Relaxed structures from a DFT study of Ta on Rh's site at the top of the slip by 1/6[11-2] on (111) in Rh (Fm-3m)

They can include metastable forms and reference structures, such as a clean host or a free molecule. Learned potentials proposed many of the starting structures, and made any amorphous part.

A guest at one site (Rh119Ta), relaxed in r2SCAN with the slip held:
120
Lattice="8.0634 -4.6554 0 0 9.3109 0 -0.5913 1.2104 22.0072" pbc="T T T"
Rh 5.376 -1.553 1.062
Rh 1.345 0.776 1.064
Rh 4.03 0.776 1.067
Rh 6.719 0.776 1.062
Rh -0.003 3.105 1.067
Rh 2.688 3.104 1.064
Rh 5.378 3.104 1.068
Rh 1.344 5.432 1.063
Rh 4.032 5.431 1.062
Rh 6.72 5.431 1.063
Rh 0 7.759 1.062
Rh 2.688 7.757 1.068
Rh 4.031 -0.775 3.255
Rh 6.721 -0.776 3.257
Rh 0.001 1.553 3.255
Rh 2.688 1.552 3.266
Rh 5.374 1.552 3.256
Rh 1.345 3.879 3.256
Rh 4.031 3.878 3.256
Rh 6.717 3.878 3.256
Rh 0 6.207 3.257
Rh 2.688 6.209 3.258
Rh 5.376 6.208 3.257
Rh 1.345 8.535 3.254
Rh 5.389 -0.007 5.43
Rh 2.688 4.672 5.43
Rh -0.017 9.301 5.422
Rh 6.724 -2.332 5.455
Rh 2.689 0.002 5.457
Rh 1.346 2.328 5.457
Rh 4.031 2.327 5.459
Rh 6.716 2.323 5.455
Rh 0.005 4.654 5.454
Rh 5.37 4.655 5.455
Rh 1.343 6.989 5.455
Rh 4.033 6.988 5.454
Rh 5.379 -1.551 7.647
Rh 1.349 0.779 7.646
Rh 6.719 0.773 7.646
Rh 0 3.107 7.644
Rh 5.376 3.104 7.648
Rh 1.348 5.434 7.646
Rh 4.029 5.432 7.645
Rh 6.72 5.428 7.642
Rh -0.002 7.761 7.642
Rh 2.691 7.758 7.644
Rh 4.023 0.779 7.665
Rh 2.686 3.095 7.664
Rh 4.027 -0.779 9.836
Rh 6.717 -0.775 9.831
Rh 0.003 1.563 9.813
Rh 5.375 1.557 9.824
Rh 1.338 3.877 9.832
Rh 4.036 3.876 9.824
Rh 6.727 3.883 9.833
Rh -0.002 6.209 9.836
Rh 2.688 6.205 9.831
Rh 5.377 6.205 9.835
Rh 1.353 8.532 9.814
Ta 2.678 1.545 9.894
Rh 4.78 -1.897 12.117
Rh 7.469 -1.893 12.113
Rh 0.757 0.437 12.097
Rh 3.466 0.416 12.135
Rh 6.127 0.438 12.113
Rh 2.094 2.794 12.133
Rh 4.774 2.756 12.118
Rh 7.469 2.763 12.113
Rh 0.747 5.088 12.117
Rh 3.443 5.087 12.113
Rh 6.127 5.087 12.113
Rh 2.095 7.415 12.113
Rh 7.477 -3.443 14.293
Rh 3.437 -1.133 14.327
Rh 6.124 -1.117 14.298
Rh 2.098 1.211 14.296
Rh 4.787 1.215 14.309
Rh 7.471 1.213 14.3
Rh 0.737 3.543 14.327
Rh 3.445 3.538 14.309
Rh 6.134 3.541 14.301
Rh 2.095 5.862 14.297
Rh 4.787 5.864 14.3
Rh 0.757 8.197 14.293
Rh 6.129 -2.67 16.49
Rh 2.094 -0.341 16.493
Rh 4.785 -0.341 16.494
Rh 7.469 -0.34 16.494
Rh 0.753 1.984 16.493
Rh 3.44 1.986 16.49
Rh 6.129 1.99 16.495
Rh 2.097 4.314 16.494
Rh 4.787 4.314 16.495
Rh 7.472 4.315 16.49
Rh 0.752 6.642 16.49
Rh 3.44 6.638 16.493
Rh 4.784 -1.894 18.686
Rh 7.472 -1.893 18.687
Rh 0.752 0.434 18.685
Rh 3.441 0.434 18.686
Rh 6.129 0.434 18.685
Rh 2.097 2.762 18.684
Rh 4.784 2.763 18.686
Rh 7.473 2.763 18.685
Rh 0.752 5.09 18.687
Rh 3.44 5.091 18.684
Rh 6.129 5.09 18.687
Rh 2.096 7.418 18.688
Rh 7.472 -3.444 20.878
Rh 3.44 -1.117 20.88
Rh 6.129 -1.117 20.878
Rh 2.097 1.211 20.878
Rh 4.783 1.212 20.88
Rh 7.472 1.211 20.879
Rh 0.754 3.538 20.879
Rh 3.439 3.536 20.88
Rh 6.128 3.539 20.879
Rh 2.097 5.865 20.877
Rh 4.784 5.865 20.879
Rh 0.753 8.194 20.88

A guest at one site (Rh119Ta), relaxed in r2SCAN with the slip held:
120
Lattice="8.0634 -4.6554 0 0 9.3109 0 -0.5913 1.2104 22.0072" pbc="T T T"
Rh 5.377 -1.553 1.062
Rh 1.344 0.776 1.068
Rh 4.031 0.777 1.06
Rh 6.719 0.776 1.064
Rh 0 3.103 1.06
Rh 2.687 3.103 1.06
Rh 5.375 3.103 1.064
Rh 1.344 5.433 1.062
Rh 4.032 5.431 1.063
Rh 6.72 5.431 1.059
Rh 0.001 7.759 1.059
Rh 2.687 7.759 1.06
Rh 4.045 -0.783 3.233
Rh 1.344 3.896 3.233
Rh 6.705 3.871 3.232
Rh 6.726 -0.778 3.26
Rh 5.371 1.548 3.26
Rh 0.002 1.551 3.26
Rh 2.686 1.551 3.261
Rh 4.026 3.877 3.26
Rh -0.001 6.212 3.261
Rh 2.689 6.213 3.26
Rh 5.379 6.204 3.26
Rh 1.344 8.537 3.26
Rh 6.719 -2.328 5.458
Rh 2.684 0.002 5.459
Rh 5.378 -0.003 5.453
Rh 1.345 2.325 5.459
Rh 4.032 2.327 5.458
Rh 6.716 2.328 5.454
Rh 0.003 4.657 5.455
Rh 2.686 4.659 5.453
Rh 5.374 4.653 5.453
Rh 1.345 6.983 5.458
Rh 4.035 6.985 5.455
Rh 0.002 9.31 5.452
Rh 5.374 -1.551 7.648
Rh 6.72 0.777 7.648
Rh 0.001 3.099 7.65
Rh 5.376 3.104 7.644
Rh 1.344 5.429 7.648
Rh 4.031 5.43 7.648
Rh 6.729 5.43 7.645
Rh 0.004 7.767 7.647
Ta 1.35 0.78 7.69
Rh 4.023 0.774 7.652
Rh 2.682 3.096 7.65
Rh 2.685 7.763 7.652
Rh 4.029 -0.776 9.838
Rh 6.713 -0.775 9.834
Rh -0.016 1.541 9.845
Rh 5.388 1.556 9.831
Rh 1.342 3.878 9.837
Rh 4.041 3.887 9.831
Rh 6.719 3.879 9.828
Rh 0.003 6.198 9.83
Rh 2.686 6.202 9.834
Rh 5.37 6.214 9.83
Rh 1.326 8.527 9.845
Rh 2.716 1.569 9.851
Rh 4.785 -1.893 12.117
Rh 7.47 -1.875 12.14
Rh 0.756 0.437 12.119
Rh 3.436 0.429 12.123
Rh 6.123 0.438 12.115
Rh 2.089 2.762 12.122
Rh 4.779 2.759 12.116
Rh 7.475 2.763 12.108
Rh 0.753 5.09 12.116
Rh 3.441 5.084 12.115
Rh 6.13 5.092 12.108
Rh 2.112 7.405 12.14
Rh 7.472 -3.446 14.298
Rh 3.443 -1.119 14.31
Rh 6.128 -1.116 14.3
Rh 2.095 1.209 14.3
Rh 4.784 1.211 14.3
Rh 7.47 1.212 14.297
Rh 0.753 3.541 14.309
Rh 3.441 3.537 14.3
Rh 6.129 3.539 14.297
Rh 2.097 5.866 14.3
Rh 4.785 5.863 14.297
Rh 0.751 8.193 14.298
Rh 6.128 -2.669 16.49
Rh 2.097 -0.342 16.492
Rh 4.785 -0.341 16.49
Rh 7.472 -0.341 16.491
Rh 0.753 1.985 16.49
Rh 3.441 1.987 16.489
Rh 6.128 1.987 16.489
Rh 2.096 4.314 16.489
Rh 4.785 4.314 16.49
Rh 7.471 4.314 16.488
Rh 0.752 6.642 16.49
Rh 3.44 6.641 16.491
Rh 4.785 -1.893 18.684
Rh 7.473 -1.893 18.684
Rh 0.752 0.436 18.683
Rh 3.439 0.435 18.685
Rh 6.129 0.435 18.684
Rh 2.096 2.761 18.684
Rh 4.784 2.762 18.684
Rh 7.473 2.763 18.684
Rh 0.753 5.09 18.683
Rh 3.441 5.089 18.685
Rh 6.128 5.09 18.683
Rh 2.097 7.417 18.685
Rh 7.473 -3.445 20.876
Rh 3.441 -1.117 20.876
Rh 6.127 -1.116 20.88
Rh 2.095 1.211 20.878
Rh 4.785 1.21 20.876
Rh 7.472 1.211 20.876
Rh 0.753 3.538 20.877
Rh 3.442 3.538 20.881
Rh 6.128 3.538 20.875
Rh 2.097 5.866 20.875
Rh 4.784 5.866 20.876
Rh 0.752 8.191 20.88

A guest at one site (Rh119Ta), relaxed in r2SCAN with the slip held:
120
Lattice="8.0634 -4.6554 0 0 9.3109 0 -0.5913 1.2104 22.0072" pbc="T T T"
Rh 4.047 0.767 1.036
Rh 1.344 5.45 1.036
Rh 6.704 5.422 1.037
Rh 5.38 -1.556 1.064
Rh 1.344 0.777 1.063
Rh 6.726 0.774 1.065
Rh 0.001 3.103 1.062
Rh 2.687 3.103 1.063
Rh 5.371 3.099 1.065
Rh 4.026 5.43 1.065
Rh -0.002 7.765 1.065
Rh 2.689 7.765 1.065
Rh 4.035 -0.776 3.259
Rh 6.719 -0.776 3.261
Rh 5.378 1.549 3.26
Rh 0 1.552 3.257
Rh 2.687 1.552 3.257
Rh 1.344 3.88 3.257
Rh 4.033 3.879 3.261
Rh 6.716 3.88 3.26
Rh 0.002 6.21 3.259
Rh 2.686 6.21 3.259
Rh 5.373 6.204 3.259
Rh 1.344 8.534 3.262
Rh 6.726 -2.328 5.458
Rh 2.685 0.007 5.459
Rh 5.376 0 5.458
Ta 1.342 2.326 5.454
Rh 4.026 2.328 5.459
Rh 6.72 2.328 5.457
Rh 0.004 4.649 5.456
Rh 2.685 4.65 5.457
Rh 5.375 4.655 5.457
Rh 1.344 6.984 5.458
Rh 4.031 6.983 5.457
Rh 0.003 9.317 5.458
Rh 1.344 5.432 7.649
Rh 6.719 5.431 7.65
Rh 5.374 -1.548 7.651
Rh 1.344 0.778 7.655
Rh 4.033 0.776 7.65
Rh 6.717 0.774 7.652
Rh 0.003 3.102 7.655
Rh 2.684 3.102 7.651
Rh 5.378 3.107 7.652
Rh 4.035 5.431 7.651
Rh 0.002 7.756 7.651
Rh 2.685 7.757 7.652
Rh 4.025 -0.775 9.833
Rh -0.006 1.549 9.84
Rh 2.688 1.555 9.836
Rh 5.373 1.557 9.837
Rh 1.346 3.879 9.835
Rh 6.724 3.881 9.831
Rh -0.003 6.201 9.833
Rh 2.691 6.202 9.836
Rh 5.378 6.211 9.831
Rh 6.708 -0.765 9.868
Rh 4.044 3.886 9.868
Rh 1.349 8.519 9.867
Rh 4.786 -1.894 12.114
Rh 7.475 -1.892 12.12
Rh 0.754 0.436 12.121
Rh 3.442 0.433 12.118
Rh 6.125 0.435 12.12
Rh 2.095 2.761 12.112
Rh 4.785 2.762 12.125
Rh 7.472 2.763 12.113
Rh 0.753 5.092 12.118
Rh 3.439 5.091 12.124
Rh 6.129 5.09 12.112
Rh 2.094 7.415 12.119
Rh 7.471 -3.445 14.298
Rh 3.44 -1.118 14.298
Rh 6.128 -1.118 14.3
Rh 2.097 1.211 14.299
Rh 4.784 1.211 14.3
Rh 7.471 1.21 14.298
Rh 0.754 3.538 14.297
Rh 3.44 3.538 14.3
Rh 6.129 3.539 14.299
Rh 2.096 5.866 14.299
Rh 4.785 5.866 14.299
Rh 0.753 8.194 14.301
Rh 6.129 -2.669 16.488
Rh 2.097 -0.341 16.489
Rh 4.785 -0.342 16.489
Rh 7.474 -0.341 16.488
Rh 0.753 1.987 16.487
Rh 3.439 1.987 16.49
Rh 6.128 1.986 16.488
Rh 2.095 4.313 16.489
Rh 4.784 4.314 16.489
Rh 7.473 4.315 16.489
Rh 0.752 6.641 16.488
Rh 3.44 6.641 16.488
Rh 4.783 -1.894 18.68
Rh 7.472 -1.893 18.681
Rh 0.753 0.433 18.685
Rh 3.441 0.434 18.681
Rh 6.127 0.435 18.684
Rh 2.095 2.763 18.682
Rh 4.785 2.762 18.68
Rh 7.472 2.763 18.68
Rh 0.753 5.09 18.682
Rh 3.442 5.091 18.685
Rh 6.128 5.09 18.68
Rh 2.096 7.418 18.68
Rh 7.472 -3.445 20.872
Rh 3.44 -1.118 20.876
Rh 6.129 -1.118 20.872
Rh 2.096 1.211 20.872
Rh 4.787 1.209 20.874
Rh 7.473 1.21 20.871
Rh 0.753 3.538 20.88
Rh 3.44 3.538 20.872
Rh 6.128 3.538 20.876
Rh 2.096 5.865 20.872
Rh 4.783 5.865 20.875
Rh 0.753 8.196 20.875

A guest at one site (Rh119Ta), relaxed in r2SCAN with the slip held:
120
Lattice="8.0634 -4.6554 0 0 9.3109 0 -0.5913 1.2104 22.0072" pbc="T T T"
Rh 5.379 -1.551 1.064
Rh 1.345 0.776 1.064
Rh 4.031 0.776 1.063
Rh 6.721 0.773 1.064
Rh -0.001 3.104 1.065
Rh 2.688 3.103 1.063
Rh 5.376 3.104 1.066
Rh 1.346 5.434 1.064
Rh 4.029 5.434 1.064
Rh 6.717 5.428 1.064
Rh -0.004 7.76 1.064
Rh 2.688 7.758 1.066
Rh 4.028 -0.769 3.263
Rh 6.72 -0.776 3.262
Rh 0.005 1.552 3.26
Ta 2.688 1.552 3.26
Rh 5.371 1.552 3.263
Rh 1.346 3.873 3.26
Rh 4.029 3.874 3.262
Rh 6.72 3.879 3.262
Rh 0 6.207 3.262
Rh 2.688 6.207 3.262
Rh 5.375 6.207 3.262
Rh 1.347 8.541 3.261
Rh 6.718 -2.325 5.46
Rh 2.688 0 5.462
Rh 5.376 0 5.459
Rh 1.346 2.328 5.461
Rh 4.029 2.326 5.462
Rh 6.721 2.331 5.461
Rh -0.003 4.655 5.46
Rh 2.688 4.656 5.457
Rh 5.379 4.655 5.46
Rh 1.346 6.981 5.46
Rh 4.03 6.98 5.461
Rh 0 9.311 5.458
Rh 5.369 -1.55 7.651
Rh 1.346 0.777 7.653
Rh 4.029 0.776 7.653
Rh 6.715 0.78 7.651
Rh -0.016 3.111 7.679
Rh 2.687 3.102 7.652
Rh 5.394 3.114 7.68
Rh 1.342 5.425 7.65
Rh 4.033 5.425 7.651
Rh 6.724 5.436 7.651
Rh 2.687 7.741 7.68
Rh 0.006 7.761 7.651
Rh 4.032 -0.776 9.84
Rh 6.72 -0.773 9.839
Rh 0 1.55 9.841
Rh 2.688 1.552 9.832
Rh 5.374 1.551 9.84
Rh 1.345 3.88 9.839
Rh 4.03 3.879 9.841
Rh 6.719 3.88 9.837
Rh 0.001 6.208 9.836
Rh 2.69 6.206 9.837
Rh 5.376 6.208 9.836
Rh 1.342 8.536 9.842
Rh 4.784 -1.894 12.116
Rh 7.472 -1.893 12.118
Rh 0.753 0.435 12.117
Rh 3.44 0.435 12.115
Rh 6.129 0.433 12.114
Rh 2.096 2.76 12.112
Rh 4.785 2.762 12.116
Rh 7.472 2.762 12.115
Rh 0.753 5.091 12.116
Rh 3.44 5.091 12.113
Rh 6.129 5.09 12.116
Rh 2.097 7.418 12.118
Rh 7.472 -3.444 14.297
Rh 3.44 -1.117 14.298
Rh 6.129 -1.117 14.298
Rh 2.097 1.211 14.296
Rh 4.783 1.211 14.297
Rh 7.472 1.21 14.296
Rh 0.754 3.538 14.296
Rh 3.439 3.537 14.296
Rh 6.128 3.538 14.297
Rh 2.097 5.865 14.296
Rh 4.784 5.865 14.297
Rh 0.753 8.194 14.298
Rh 6.128 -2.669 16.485
Rh 2.097 -0.344 16.489
Rh 4.785 -0.341 16.485
Rh 7.471 -0.341 16.489
Rh 0.753 1.986 16.486
Rh 3.439 1.987 16.486
Rh 6.128 1.986 16.485
Rh 2.097 4.314 16.486
Rh 4.786 4.314 16.489
Rh 7.472 4.314 16.485
Rh 0.753 6.642 16.485
Rh 3.44 6.642 16.484
Rh 4.784 -1.893 18.681
Rh 7.473 -1.894 18.676
Rh 0.753 0.435 18.677
Rh 3.44 0.435 18.677
Rh 6.131 0.433 18.679
Rh 2.096 2.763 18.685
Rh 4.784 2.762 18.677
Rh 7.472 2.762 18.681
Rh 0.753 5.089 18.677
Rh 3.44 5.089 18.677
Rh 6.126 5.089 18.679
Rh 2.097 7.42 18.679
Rh 7.457 -3.454 20.849
Rh 4.8 1.202 20.849
Rh 2.097 5.884 20.849
Rh 3.442 -1.111 20.878
Rh 6.133 -1.122 20.877
Rh 2.096 1.212 20.876
Rh 7.478 1.208 20.877
Rh 0.754 3.537 20.875
Rh 3.439 3.537 20.876
Rh 6.124 3.533 20.877
Rh 4.778 5.864 20.877
Rh 0.751 8.2 20.877

A guest at one site (Rh119Ta), relaxed in r2SCAN with the slip held:
120
Lattice="8.0634 -4.6554 0 0 9.3109 0 -0.5913 1.2104 22.0072" pbc="T T T"
Rh 5.376 -1.551 1.067
Ta 1.344 0.775 1.067
Rh 4.025 0.776 1.068
Rh 6.721 0.776 1.066
Rh 0.003 3.098 1.065
Rh 2.684 3.097 1.066
Rh 5.376 3.104 1.067
Rh 1.344 5.431 1.066
Rh 4.031 5.431 1.067
Rh 6.725 5.432 1.066
Rh 0.003 7.766 1.067
Rh 2.685 7.765 1.068
Rh 4.032 -0.776 3.263
Rh 6.715 -0.776 3.264
Rh 0.001 1.551 3.266
Rh 2.688 1.552 3.267
Rh 5.378 1.555 3.265
Rh 1.344 3.88 3.263
Rh 4.035 3.879 3.264
Rh 6.719 3.88 3.263
Rh 0.002 6.205 3.264
Rh 2.686 6.204 3.265
Rh 5.374 6.21 3.264
Rh 1.344 8.536 3.266
Rh 6.705 -2.319 5.487
Rh 2.687 0 5.463
Rh 5.371 0.005 5.46
Rh 1.344 2.326 5.462
Rh 4.047 2.336 5.488
Rh 6.726 2.329 5.461
Rh -0.002 4.649 5.46
Rh 2.689 4.649 5.46
Rh 5.38 4.66 5.46
Rh 1.344 6.965 5.487
Rh 4.025 6.985 5.46
Rh 0.001 9.312 5.462
Rh 1.344 0.776 7.649
Rh 5.373 -1.551 7.654
Rh 4.032 0.776 7.658
Rh 6.72 0.776 7.653
Rh 0 3.103 7.656
Rh 2.688 3.104 7.657
Rh 5.378 3.105 7.654
Rh 1.344 5.429 7.655
Rh 4.032 5.431 7.653
Rh 6.72 5.431 7.656
Rh 0 7.76 7.656
Rh 2.687 7.76 7.657
Rh 4.032 -0.778 9.833
Rh 6.72 -0.775 9.837
Rh 0.001 1.552 9.833
Rh 2.687 1.552 9.834
Rh 5.375 1.552 9.838
Rh 1.342 3.88 9.832
Rh 4.032 3.88 9.837
Rh 6.719 3.88 9.833
Rh 0.001 6.207 9.837
Rh 2.688 6.207 9.838
Rh 5.376 6.208 9.837
Rh 1.344 8.535 9.835
Rh 4.785 -1.893 12.113
Rh 7.473 -1.894 12.113
Rh 0.752 0.435 12.111
Rh 3.44 0.436 12.113
Rh 6.128 0.434 12.113
Rh 2.098 2.762 12.113
Rh 4.783 2.762 12.114
Rh 7.473 2.763 12.113
Rh 0.752 5.089 12.112
Rh 3.439 5.089 12.113
Rh 6.128 5.09 12.112
Rh 2.097 7.419 12.114
Rh 7.473 -3.445 14.294
Rh 3.44 -1.117 14.293
Rh 6.126 -1.116 14.297
Rh 2.096 1.211 14.294
Rh 4.785 1.21 14.293
Rh 7.472 1.21 14.293
Rh 0.753 3.538 14.294
Rh 3.443 3.54 14.299
Rh 6.128 3.538 14.293
Rh 2.096 5.866 14.293
Rh 4.784 5.866 14.293
Rh 0.753 8.191 14.297
Rh 6.129 -2.67 16.48
Rh 2.096 -0.341 16.481
Rh 4.786 -0.342 16.483
Rh 7.473 -0.342 16.481
Rh 0.752 1.986 16.488
Rh 3.44 1.986 16.481
Rh 6.128 1.986 16.485
Rh 2.096 4.314 16.481
Rh 4.782 4.313 16.484
Rh 7.472 4.314 16.481
Rh 0.753 6.644 16.483
Rh 3.44 6.642 16.485
Rh 4.789 -1.898 18.681
Rh 7.473 -1.894 18.679
Rh 0.753 0.436 18.68
Rh 3.456 0.426 18.655
Rh 6.135 0.433 18.682
Rh 2.095 2.761 18.68
Rh 4.78 2.757 18.682
Rh 7.47 2.769 18.682
Rh 0.753 5.108 18.655
Rh 3.434 5.088 18.682
Rh 6.113 5.081 18.654
Rh 2.098 7.424 18.682
Rh 7.473 -3.445 20.875
Rh 3.444 -1.117 20.877
Rh 6.128 -1.117 20.878
Rh 2.096 1.211 20.875
Rh 4.786 1.207 20.877
Rh 7.474 1.213 20.876
Rh 0.753 3.538 20.875
Rh 3.441 3.538 20.879
Rh 6.125 3.539 20.876
Rh 2.094 5.868 20.877
Rh 4.782 5.863 20.876
Rh 0.753 8.193 20.878
